Relaxed structures from a DFT study of B on Al's site at the I1 stacking fault on (0001) in AlN (P63mc)

They can include metastable forms and reference structures, such as a clean host or a free molecule. Learned potentials proposed many of the starting structures, and made any amorphous part.

A guest at one site (Al131BN132), relaxed in r2SCAN:
264
Lattice="9.3213 -5.3817 0 0 10.7633 0 -1.5536 0.8969 27.4203" pbc="T T T"
N 4.661 -2.691 1.877
N 7.768 -2.691 1.875
N 0 0 1.877
N 3.108 0 1.878
N 6.215 0 1.877
N 1.554 2.691 1.877
N 4.661 2.691 1.877
N 7.768 2.691 1.875
N 0 5.381 1.876
N 3.108 5.381 1.875
N 6.215 5.381 1.876
N 1.554 8.072 1.877
Al 7.768 -4.485 2.47
Al 3.108 -1.794 2.472
Al 6.215 -1.794 2.471
Al 1.554 0.897 2.471
Al 4.661 0.897 2.472
Al 7.768 0.897 2.47
Al 0 3.588 2.47
Al 3.108 3.588 2.471
Al 6.215 3.588 2.47
Al 1.554 6.278 2.47
Al 4.661 6.278 2.47
Al 0 8.969 2.471
N 7.768 -4.485 4.371
N 3.108 -1.794 4.372
N 6.215 -1.794 4.371
N 1.554 0.897 4.372
N 4.661 0.897 4.372
N 7.768 0.897 4.371
N 0 3.588 4.371
N 3.108 3.588 4.372
N 6.215 3.588 4.371
N 1.554 6.278 4.371
N 4.661 6.278 4.371
N 0 8.969 4.372
Al 4.661 -2.691 4.966
Al 7.768 -2.691 4.966
Al 0 0 4.965
Al 3.108 0 4.966
Al 6.215 0 4.966
Al 1.554 2.691 4.965
Al 4.662 2.691 4.966
Al 7.768 2.69 4.966
Al 0 5.382 4.966
Al 3.108 5.382 4.966
Al 6.214 5.381 4.966
Al 1.554 8.072 4.966
N 4.662 -2.691 6.867
N 7.767 -2.691 6.866
N 0 0 6.866
N 3.108 0 6.866
N 6.215 0 6.867
N 1.554 2.691 6.866
N 4.662 2.691 6.866
N 7.768 2.69 6.867
N 0 5.382 6.867
N 3.108 5.382 6.867
N 6.214 5.381 6.867
N 1.554 8.071 6.866
Al 7.768 -4.485 7.46
Al 3.108 -1.795 7.459
Al 6.214 -1.794 7.462
Al 1.554 0.897 7.459
Al 4.662 0.897 7.459
Al 7.768 0.897 7.463
Al 0 3.588 7.46
Al 3.108 3.588 7.459
Al 6.215 3.588 7.462
Al 1.554 6.278 7.462
Al 4.661 6.278 7.463
Al 0 8.969 7.459
N 7.767 -4.484 9.359
N 6.213 -1.793 9.364
N 1.554 0.897 9.359
N 4.662 0.898 9.359
N 7.768 0.897 9.364
N -0.001 3.588 9.359
N 3.109 3.588 9.359
N 6.216 3.588 9.364
N 1.554 6.277 9.364
N 4.661 6.278 9.364
N 0.001 8.968 9.359
N 3.107 8.968 9.359
Al 4.659 -2.691 9.958
Al 7.768 -2.691 9.956
Al 3.109 -0.001 9.95
Al 6.213 0.001 9.958
Al 1.554 2.693 9.951
Al 4.661 2.691 9.956
Al 7.77 2.691 9.958
Al 0 5.379 9.958
Al 3.108 5.379 9.958
Al 6.216 5.383 9.958
Al 1.554 8.072 9.956
Al -0.001 10.762 9.951
N 3.11 -0.001 11.848
N 1.554 2.693 11.848
N -0.002 10.762 11.848
N 7.768 -2.691 11.857
N 6.211 0.003 11.861
N 4.661 2.691 11.857
N 7.773 2.692 11.861
N -0.001 5.377 11.861
N 3.109 5.377 11.861
N 6.218 5.385 11.861
N 1.554 8.072 11.857
N 4.656 8.074 11.861
Al 6.213 -1.793 12.448
Al 1.554 0.897 12.43
Al 6.216 3.588 12.448
Al 1.554 6.277 12.448
Al 7.775 -4.482 12.456
Al 3.102 -1.789 12.456
Al 4.654 0.899 12.456
Al 7.768 0.897 12.453
Al 0.002 3.58 12.456
Al 3.106 3.58 12.456
Al 4.661 6.278 12.453
Al 0.006 8.974 12.456
N 1.554 0.897 14.318
N 7.786 -4.481 14.374
N 3.095 -1.781 14.375
N 6.216 -1.795 14.358
N 4.643 0.901 14.374
N 7.768 0.897 14.368
N 0.006 3.57 14.375
N 3.102 3.57 14.375
N 6.214 3.587 14.358
N 1.554 6.28 14.358
N 4.661 6.278 14.368
N 0.013 8.983 14.375
Al 6.225 -3.59 14.964
Al 4.662 -0.898 14.964
Al 7.775 -0.905 14.964
Al 1.554 -0.848 14.993
Al 0.043 1.769 14.993
Al 3.065 1.769 14.993
Al 6.204 1.791 14.964
Al 1.554 4.486 14.964
Al 4.654 4.476 14.964
Al 7.767 4.484 14.964
Al 0.004 7.185 14.964
Al 3.104 7.186 14.964
N 6.25 -3.6 16.859
N 4.672 -0.904 16.854
N 7.796 -0.922 16.859
N 1.554 -0.693 16.921
N 0.178 1.691 16.921
N 2.93 1.691 16.921
N 6.18 1.782 16.859
N 1.554 4.498 16.854
N 4.633 4.46 16.859
N 7.757 4.478 16.854
N 0.008 7.211 16.859
N 3.1 7.211 16.859
Al 7.823 -4.503 17.447
Al 6.226 -1.801 17.446
Al 3.095 -1.738 17.447
Al 4.606 0.879 17.447
Al 7.768 0.897 17.439
Al 0.043 3.549 17.447
Al 3.065 3.549 17.447
Al 6.203 3.581 17.446
Al 1.554 6.292 17.446
Al 4.661 6.278 17.439
Al 0.013 9.026 17.447
B 1.554 0.897 17.478
N 1.554 0.897 19.132
N 3.111 -1.789 19.335
N 6.218 -1.796 19.339
N 4.658 0.891 19.335
N 7.768 0.897 19.333
N 0.006 3.588 19.335
N 3.102 3.588 19.335
N 6.211 3.585 19.339
N 1.554 6.283 19.339
N 4.661 6.278 19.333
N 7.771 6.273 19.335
N -0.003 8.974 19.335
Al 6.219 -3.591 19.923
Al 1.554 -0.875 19.87
Al 4.665 -0.9 19.928
Al 7.773 -0.899 19.923
Al 0.02 1.782 19.87
Al 3.088 1.782 19.87
Al 6.21 1.79 19.923
Al 1.554 4.489 19.928
Al 4.656 4.482 19.923
Al 7.764 4.482 19.928
Al 0 7.18 19.923
Al 3.108 7.18 19.923
N 6.217 -3.59 21.821
N 1.554 -0.88 21.784
N 4.663 -0.899 21.822
N 7.771 -0.899 21.821
N 0.016 1.785 21.784
N 3.092 1.785 21.784
N 6.212 1.792 21.821
N 1.554 4.487 21.822
N 4.659 4.483 21.821
N 7.766 4.483 21.822
N 0 7.178 21.821
N 3.108 7.178 21.821
Al 7.776 -4.484 22.4
Al 3.103 -1.788 22.4
Al 6.216 -1.795 22.413
Al 1.554 0.897 22.412
Al 4.653 0.898 22.4
Al 7.768 0.897 22.413
Al 0.004 3.58 22.4
Al 3.104 3.58 22.4
Al 6.213 3.587 22.413
Al 1.554 6.28 22.413
Al 4.661 6.278 22.413
Al 0.005 8.976 22.4
N 7.773 -4.483 24.303
N 3.103 -1.792 24.303
N 6.214 -1.794 24.311
N 1.554 0.897 24.308
N 4.657 0.899 24.303
N 7.768 0.897 24.311
N 0.001 3.583 24.303
N 3.107 3.583 24.303
N 6.215 3.588 24.311
N 1.554 6.278 24.311
N 4.661 6.278 24.311
N 0.005 8.972 24.303
Al 6.217 -3.589 24.901
Al 1.554 -0.897 24.905
Al 4.659 -0.896 24.898
Al 7.77 -0.899 24.901
Al 0.001 1.793 24.905
Al 3.107 1.793 24.905
Al 6.213 1.793 24.901
Al 1.554 4.482 24.898
Al 4.66 4.483 24.901
Al 7.77 4.486 24.898
Al 0.001 7.177 24.901
Al 3.107 7.177 24.901
N 6.216 -3.589 26.802
N 1.554 -0.897 26.804
N 4.66 -0.897 26.8
N 7.769 -0.898 26.802
N 0.001 1.793 26.804
N 3.107 1.793 26.804
N 6.213 1.793 26.802
N 1.554 4.484 26.8
N 4.66 4.484 26.802
N 7.769 4.485 26.8
N 0 7.177 26.802
N 3.108 7.177 26.802
Al 3.108 -1.794 27.397
Al 6.215 -1.794 27.394
Al -1.553 0.896 27.397
Al 1.554 0.897 27.399
Al 4.661 0.896 27.397
Al 7.768 0.897 27.395
Al 0.001 3.588 27.397
Al 3.107 3.588 27.397
Al 6.215 3.587 27.394
Al 1.554 6.278 27.394
Al 4.661 6.278 27.395
Al 0 8.97 27.397

A guest at one site (Al131BN132), relaxed in r2SCAN:
264
Lattice="9.3213 -5.3817 0 0 10.7633 0 -1.5536 0.8969 27.4203" pbc="T T T"
N 0.015 0.009 1.836
N 3.092 0.009 1.835
N 1.554 2.674 1.836
N 4.658 -2.689 1.872
N 7.766 -2.689 1.873
N 6.212 0.002 1.872
N 4.663 2.692 1.873
N 7.77 2.692 1.872
N 0 5.379 1.872
N 3.107 5.379 1.872
N 6.217 5.383 1.872
N 1.554 8.07 1.873
Al 7.776 -4.486 2.451
Al 3.104 -1.786 2.451
Al 6.213 -1.793 2.464
Al 1.554 0.897 2.464
Al 4.653 0.896 2.451
Al 7.768 0.897 2.464
Al 0.005 3.581 2.451
Al 3.102 3.581 2.451
Al 6.216 3.589 2.464
Al 1.554 6.277 2.464
Al 4.661 6.279 2.464
Al 0.003 8.977 2.451
N 7.772 -4.487 4.354
N 3.107 -1.789 4.354
N 6.215 -1.794 4.363
N 1.554 0.897 4.36
N 4.656 0.895 4.354
N 7.768 0.897 4.363
N 0.004 3.585 4.354
N 3.103 3.585 4.354
N 6.214 3.588 4.363
N 1.554 6.279 4.363
N 4.661 6.279 4.363
N 0 8.975 4.354
Al 7.77 -2.692 4.95
Al 4.658 2.69 4.95
Al 1.554 8.075 4.95
Al 4.659 -2.689 4.952
Al 0 0 4.956
Al 3.107 0 4.956
Al 6.212 0.001 4.952
Al 1.554 2.691 4.956
Al 7.769 2.692 4.952
Al 0 5.38 4.952
Al 3.107 5.38 4.952
Al 6.216 5.382 4.952
N 4.659 -2.69 6.853
N 7.769 -2.691 6.852
N 0.001 0 6.855
N 3.107 0 6.855
N 6.213 0.001 6.853
N 1.554 2.69 6.855
N 4.66 2.691 6.851
N 7.769 2.692 6.853
N 0 5.38 6.853
N 3.107 5.38 6.853
N 6.215 5.383 6.853
N 1.554 8.073 6.851
Al 7.768 -4.484 7.449
Al 3.107 -1.794 7.448
Al 6.214 -1.794 7.446
Al 4.661 0.898 7.448
Al 7.768 0.897 7.446
Al 0 3.588 7.449
Al 3.108 3.588 7.449
Al 6.214 3.588 7.446
Al 1.554 6.279 7.446
Al 4.661 6.279 7.446
Al 0.001 8.969 7.449
Al 1.554 0.897 7.45
N 7.768 -4.484 9.349
N 3.107 -1.794 9.349
N 6.214 -1.794 9.347
N 1.554 0.897 9.35
N 4.661 0.897 9.349
N 7.768 0.897 9.347
N 0 3.588 9.349
N 3.107 3.588 9.349
N 6.214 3.588 9.347
N 1.554 6.279 9.347
N 4.661 6.279 9.347
N 0 8.969 9.349
Al 4.661 -2.691 9.942
Al 7.768 -2.691 9.943
Al 0 0 9.943
Al 3.108 0 9.943
Al 6.215 0 9.942
Al 1.554 2.691 9.943
Al 4.661 2.691 9.943
Al 7.767 2.691 9.942
Al 0 5.382 9.942
Al 3.107 5.382 9.942
Al 6.214 5.382 9.942
Al 1.554 8.072 9.943
N 4.661 -2.691 11.843
N 7.768 -2.691 11.843
N 0 0 11.844
N 3.108 0 11.844
N 6.215 0 11.843
N 1.554 2.691 11.844
N 4.661 2.691 11.844
N 7.767 2.691 11.843
N 0 5.382 11.843
N 3.107 5.382 11.843
N 6.214 5.381 11.843
N 1.554 8.073 11.844
Al 7.767 -4.485 12.437
Al 3.108 -1.794 12.438
Al 6.214 -1.794 12.438
Al 1.554 0.897 12.438
Al 4.661 0.897 12.438
Al 7.768 0.898 12.438
Al 0 3.588 12.437
Al 3.107 3.588 12.438
Al 6.214 3.588 12.438
Al 1.554 6.279 12.438
Al 4.66 6.278 12.438
Al 0 8.969 12.438
N 7.767 -4.485 14.35
N 3.108 -1.794 14.352
N 6.214 -1.793 14.351
N 1.554 0.897 14.351
N 4.661 0.897 14.352
N 7.768 0.898 14.352
N 0 3.589 14.35
N 3.108 3.588 14.351
N 6.214 3.588 14.352
N 1.554 6.28 14.352
N 4.66 6.278 14.352
N 0 8.969 14.351
Al 6.213 -3.587 14.956
Al 1.554 -0.898 14.956
Al 4.661 -0.897 14.96
Al 7.767 -0.896 14.956
Al 0 1.794 14.955
Al 3.108 1.795 14.956
Al 6.214 1.794 14.959
Al 1.554 4.485 14.956
Al 4.661 4.485 14.96
Al 7.768 4.484 14.956
Al 0 7.176 14.96
Al 3.107 7.176 14.959
N 6.213 -3.586 16.855
N 4.66 -0.897 16.862
N 7.766 -0.896 16.855
N 0 1.794 16.853
N 3.108 1.795 16.855
N 6.214 1.794 16.86
N 1.555 4.485 16.856
N 4.661 4.485 16.862
N 7.768 4.483 16.856
N 0 7.175 16.862
N 3.107 7.176 16.86
N 1.553 9.865 16.855
Al 1.555 0.896 17.444
Al 0 3.59 17.444
Al 7.766 6.278 17.444
Al 3.105 -1.793 17.454
Al 6.215 -1.794 17.454
Al 4.66 0.899 17.454
Al 7.767 0.896 17.454
Al 3.106 3.587 17.454
Al 6.216 3.588 17.454
Al 1.554 6.277 17.454
Al 4.662 6.28 17.454
Al 0 8.971 17.454
N 1.555 0.896 19.34
N 0 3.59 19.34
N 7.766 6.278 19.34
N 3.104 -1.793 19.356
N 6.217 -1.795 19.357
N 4.658 0.9 19.356
N 7.767 0.894 19.356
N 3.104 3.587 19.357
N 6.218 3.589 19.356
N 1.554 6.275 19.356
N 4.663 6.281 19.356
N 0 8.973 19.357
Al 4.661 -0.897 19.944
Al 0 1.794 19.922
Al 6.214 1.794 19.948
Al 4.66 4.485 19.944
Al 0 7.176 19.944
Al 3.107 7.176 19.948
Al 6.222 -3.591 19.952
Al 1.552 -0.888 19.952
Al 7.775 -0.902 19.952
Al 3.099 1.791 19.952
Al 1.547 4.48 19.952
Al 7.769 4.494 19.952
N 4.661 -0.897 21.841
N 0 1.794 21.801
N 4.661 4.485 21.841
N 0 7.176 21.841
N 6.233 -3.593 21.857
N 1.549 -0.878 21.857
N 7.782 -0.91 21.857
N 3.088 1.789 21.857
N 6.214 1.794 21.85
N 1.539 4.472 21.857
N 7.772 4.504 21.857
N 3.107 7.176 21.85
Al 3.1 -1.786 22.434
Al 6.214 -1.793 22.433
Al 4.65 0.899 22.434
Al 7.771 0.887 22.434
Al 3.108 3.588 22.433
Al 6.221 3.596 22.434
Al 1.55 6.269 22.434
Al 4.671 6.281 22.434
Al 0 8.969 22.433
Al 7.81 -4.46 22.467
Al 1.511 0.922 22.467
Al 0 3.539 22.467
N 3.08 -1.769 24.33
N 6.203 -1.787 24.325
N 4.626 0.909 24.33
N 7.775 0.861 24.33
N 3.118 3.595 24.325
N 6.242 3.612 24.33
N 1.546 6.243 24.33
N 4.696 6.291 24.33
N 0 8.957 24.325
N -1.376 1 24.393
N 1.376 1 24.393
N 0 3.384 24.393
Al 6.269 -3.57 24.919
Al 7.78 -0.953 24.919
Al 1.511 -0.858 24.919
Al 4.649 -0.89 24.917
Al 3.053 1.812 24.919
Al 6.214 1.794 24.91
Al 1.542 4.429 24.919
Al 4.672 4.492 24.917
Al 7.81 4.523 24.919
Al 0 7.163 24.917
Al 3.107 7.176 24.91
B 0 1.794 24.951
N 0 1.794 26.604
N 6.217 -3.582 26.807
N 4.657 -0.895 26.81
N 7.765 -0.902 26.807
N 3.104 1.8 26.807
N 6.214 1.794 26.805
N 1.557 4.48 26.807
N 4.664 4.487 26.81
N 7.774 4.485 26.807
N 0 7.172 26.81
N 3.107 7.176 26.805
N 1.548 9.866 26.807
Al -1.534 0.909 27.342
Al 1.534 0.909 27.342
Al 0 3.566 27.342
Al 3.102 -1.792 27.395
Al 6.21 -1.791 27.4
Al 4.657 0.9 27.395
Al 7.767 0.892 27.395
Al 3.111 3.59 27.4
Al 6.219 3.59 27.395
Al 1.554 6.274 27.395
Al 4.665 6.282 27.395
Al 0 8.965 27.4

A guest at one site (Al131BN132), relaxed in r2SCAN:
264
Lattice="9.3213 -5.3817 0 0 10.7633 0 -1.5536 0.8969 27.4203" pbc="T T T"
B 0.001 0 0.021
N 0.001 0 1.674
N 4.665 -2.693 1.88
N 7.774 -2.69 1.878
N 3.105 -0.005 1.878
N 6.215 0 1.875
N 1.548 2.691 1.878
N 4.658 2.689 1.88
N 7.765 2.696 1.878
N 0.001 5.386 1.88
N 3.108 5.382 1.875
N 6.218 5.377 1.878
N 1.557 8.078 1.878
Al 7.788 -4.496 2.412
Al 1.535 0.886 2.412
Al 0.001 8.992 2.412
Al 3.112 -1.796 2.47
Al 6.22 -1.796 2.465
Al 4.657 0.894 2.465
Al 7.768 0.902 2.465
Al 0.001 3.593 2.47
Al 3.103 3.586 2.465
Al 6.211 3.586 2.47
Al 1.555 6.284 2.465
Al 4.665 6.276 2.465
N 7.783 -4.493 4.326
N 1.539 0.888 4.326
N 0.001 8.987 4.326
N 3.11 -1.795 4.364
N 6.217 -1.795 4.363
N 4.659 0.896 4.363
N 7.768 0.9 4.363
N 0.001 3.591 4.364
N 3.105 3.586 4.363
N 6.212 3.587 4.364
N 1.554 6.282 4.363
N 4.664 6.277 4.363
Al 7.772 -2.698 4.942
Al 3.1 0.001 4.942
Al 1.551 2.683 4.942
Al 7.773 2.697 4.942
Al 6.223 5.383 4.942
Al 1.549 8.079 4.942
Al 4.663 -2.692 4.955
Al 0.001 0 4.954
Al 6.215 0 4.955
Al 4.66 2.69 4.955
Al 0.001 5.384 4.955
Al 3.108 5.382 4.955
N 7.768 -2.696 6.845
N 3.103 0.002 6.845
N 1.554 2.686 6.845
N 7.772 2.694 6.845
N 6.219 5.384 6.845
N 1.55 8.075 6.845
N 4.661 -2.69 6.853
N 0.001 0 6.85
N 6.215 0 6.853
N 4.662 2.691 6.853
N 0.001 5.381 6.853
N 3.108 5.382 6.853
Al 7.769 -4.485 7.447
Al 3.105 -1.793 7.44
Al 6.216 -1.795 7.443
Al 1.554 0.897 7.447
Al 4.659 0.896 7.443
Al 7.769 0.899 7.443
Al 0 3.585 7.44
Al 3.106 3.586 7.443
Al 6.217 3.589 7.44
Al 1.554 6.281 7.443
Al 4.663 6.278 7.443
Al 0.001 8.97 7.447
N 7.769 -4.485 9.346
N 3.107 -1.793 9.342
N 6.216 -1.794 9.344
N 1.554 0.897 9.346
N 4.66 0.896 9.344
N 7.768 0.898 9.344
N 0 3.587 9.342
N 3.106 3.587 9.344
N 6.215 3.588 9.342
N 1.554 6.28 9.344
N 4.662 6.278 9.344
N 0.001 8.97 9.346
Al 4.661 -2.691 9.936
Al 7.769 -2.691 9.939
Al 0.001 0 9.941
Al 3.108 0 9.939
Al 6.215 0 9.937
Al 1.554 2.691 9.939
Al 4.661 2.691 9.936
Al 7.768 2.691 9.939
Al 0 5.382 9.936
Al 3.108 5.382 9.937
Al 6.215 5.381 9.939
Al 1.554 8.073 9.939
N 4.661 -2.691 11.838
N 7.768 -2.691 11.84
N 0.001 0 11.841
N 3.108 0 11.84
N 6.215 0 11.838
N 1.554 2.691 11.84
N 4.661 2.691 11.838
N 7.768 2.691 11.84
N 0 5.382 11.838
N 3.108 5.382 11.838
N 6.215 5.381 11.84
N 1.554 8.073 11.84
Al 7.768 -4.485 12.435
Al 3.108 -1.794 12.434
Al 6.214 -1.794 12.433
Al 1.554 0.897 12.435
Al 4.661 0.897 12.433
Al 7.768 0.897 12.433
Al 0.001 3.588 12.434
Al 3.108 3.588 12.433
Al 6.214 3.588 12.434
Al 1.554 6.278 12.433
Al 4.661 6.279 12.433
Al 0.001 8.969 12.435
N 7.768 -4.485 14.348
N 3.108 -1.794 14.347
N 6.214 -1.793 14.347
N 1.554 0.897 14.348
N 4.661 0.897 14.347
N 7.768 0.897 14.346
N 0.001 3.588 14.347
N 3.108 3.588 14.346
N 6.214 3.587 14.347
N 1.554 6.278 14.347
N 4.661 6.279 14.347
N 0.001 8.969 14.348
Al 6.214 -3.587 14.953
Al 1.555 -0.897 14.953
Al 4.661 -0.897 14.954
Al 7.768 -0.896 14.953
Al 0.001 1.794 14.953
Al 3.108 1.794 14.954
Al 6.215 1.793 14.954
Al 1.555 4.485 14.954
Al 4.661 4.485 14.953
Al 7.768 4.484 14.953
Al 0 7.175 14.954
Al 3.107 7.176 14.954
N 6.214 -3.587 16.853
N 1.555 -0.897 16.853
N 4.66 -0.896 16.854
N 7.768 -0.896 16.853
N 0.001 1.794 16.853
N 3.108 1.795 16.854
N 6.215 1.793 16.854
N 1.555 4.485 16.854
N 4.66 4.484 16.853
N 7.768 4.484 16.853
N 0 7.175 16.854
N 3.107 7.176 16.854
Al 7.768 -4.485 17.444
Al 3.108 -1.794 17.45
Al 6.215 -1.793 17.446
Al 1.555 0.897 17.446
Al 4.661 0.897 17.449
Al 7.768 0.897 17.45
Al 0 3.589 17.446
Al 3.108 3.588 17.45
Al 6.214 3.587 17.446
Al 1.554 6.279 17.449
Al 4.66 6.278 17.446
Al 0.001 8.969 17.446
N 7.768 -4.485 19.343
N 6.215 -1.792 19.346
N 1.555 0.896 19.346
N 0 3.59 19.346
N 6.213 3.587 19.346
N 4.66 6.278 19.346
N 0.002 8.969 19.346
N 3.108 -1.794 19.352
N 4.661 0.897 19.351
N 7.768 0.897 19.352
N 3.107 3.588 19.352
N 1.554 6.279 19.351
Al 6.213 -3.587 19.935
Al 1.553 -0.896 19.945
Al 4.663 -0.897 19.945
Al 7.768 -0.898 19.945
Al 0.002 1.795 19.935
Al 3.107 1.793 19.945
Al 6.214 1.796 19.945
Al 1.552 4.485 19.945
Al 4.662 4.485 19.945
Al 7.768 4.483 19.935
Al 0.001 7.177 19.945
Al 3.109 7.174 19.945
N 6.213 -3.587 21.83
N 1.551 -0.895 21.848
N 4.665 -0.898 21.847
N 7.768 -0.9 21.848
N 0.002 1.795 21.83
N 3.105 1.792 21.847
N 6.214 1.797 21.847
N 1.551 4.484 21.847
N 4.664 4.486 21.848
N 7.768 4.483 21.83
N 0.001 7.179 21.847
N 3.11 7.173 21.847
Al 7.768 -4.485 22.413
Al 3.107 -1.794 22.435
Al 6.216 -1.803 22.442
Al 1.546 0.9 22.442
Al 4.661 0.897 22.439
Al 7.768 0.897 22.435
Al -0.001 3.579 22.442
Al 3.108 3.588 22.435
Al 6.222 3.593 22.442
Al 1.554 6.279 22.439
Al 4.67 6.282 22.442
Al -0.006 8.975 22.442
N 7.768 -4.485 24.292
N 3.108 -1.794 24.332
N 6.219 -1.813 24.348
N 1.535 0.903 24.348
N 4.661 0.897 24.341
N 7.768 0.897 24.332
N -0.004 3.569 24.348
N 3.108 3.588 24.332
N 6.229 3.601 24.348
N 1.554 6.279 24.341
N 4.68 6.284 24.348
N -0.014 8.983 24.348
Al 1.555 -0.897 24.924
Al 4.668 -0.905 24.925
Al 7.768 -0.896 24.924
Al 3.097 1.792 24.925
Al 6.218 1.804 24.925
Al 1.547 4.477 24.925
Al 4.661 4.485 24.924
Al -0.003 7.186 24.925
Al 3.118 7.174 24.925
Al 6.257 -3.612 24.958
Al -0.042 1.77 24.958
Al 7.768 4.534 24.958
N 1.565 -0.903 26.815
N 4.689 -0.921 26.821
N 7.768 -0.884 26.815
N 3.073 1.782 26.821
N 6.222 1.83 26.821
N 1.527 4.461 26.821
N 4.65 4.479 26.815
N -0.007 7.212 26.821
N 3.143 7.164 26.821
N 6.392 -3.69 26.884
N -0.177 1.692 26.884
N 7.768 4.689 26.884
Al 3.119 -1.8 27.408
Al 6.258 -1.832 27.41
Al 1.5 0.879 27.41
Al 4.661 0.897 27.401
Al -0.042 3.55 27.41
Al 3.096 3.581 27.408
Al 6.227 3.644 27.41
Al -1.553 6.292 27.408
Al 1.554 6.279 27.401
Al 4.716 6.261 27.41
Al -0.011 9.026 27.41
